Relaxed crystal structures

NiCr2Te4 (Fd-3m), relaxed in r2SCAN:
{"group": "Fd-3m", "origin": 2, "cell": {"a": 11.088}, "sites": [["Ni", "8a", 0.125, 0.125, 0.125], ["Cr", "16d", 0.5, 0.5, 0.5], ["Te", "32e", 0.2539, 0.2539, 0.2539]]}

NiMn2Te4 (Fd-3m), relaxed in r2SCAN:
{"group": "Fd-3m", "origin": 2, "cell": {"a": 11.194}, "sites": [["Ni", "8a", 0.125, 0.125, 0.125], ["Mn", "16d", 0.5, 0.5, 0.5], ["Te", "32e", 0.253, 0.253, 0.253]]}

HgMn2Te4 (Fd-3m), relaxed in r2SCAN:
{"group": "Fd-3m", "origin": 2, "cell": {"a": 11.812}, "sites": [["Hg", "8a", 0.125, 0.125, 0.125], ["Mn", "16d", 0.5, 0.5, 0.5], ["Te", "32e", 0.2627, 0.2627, 0.2627]]}
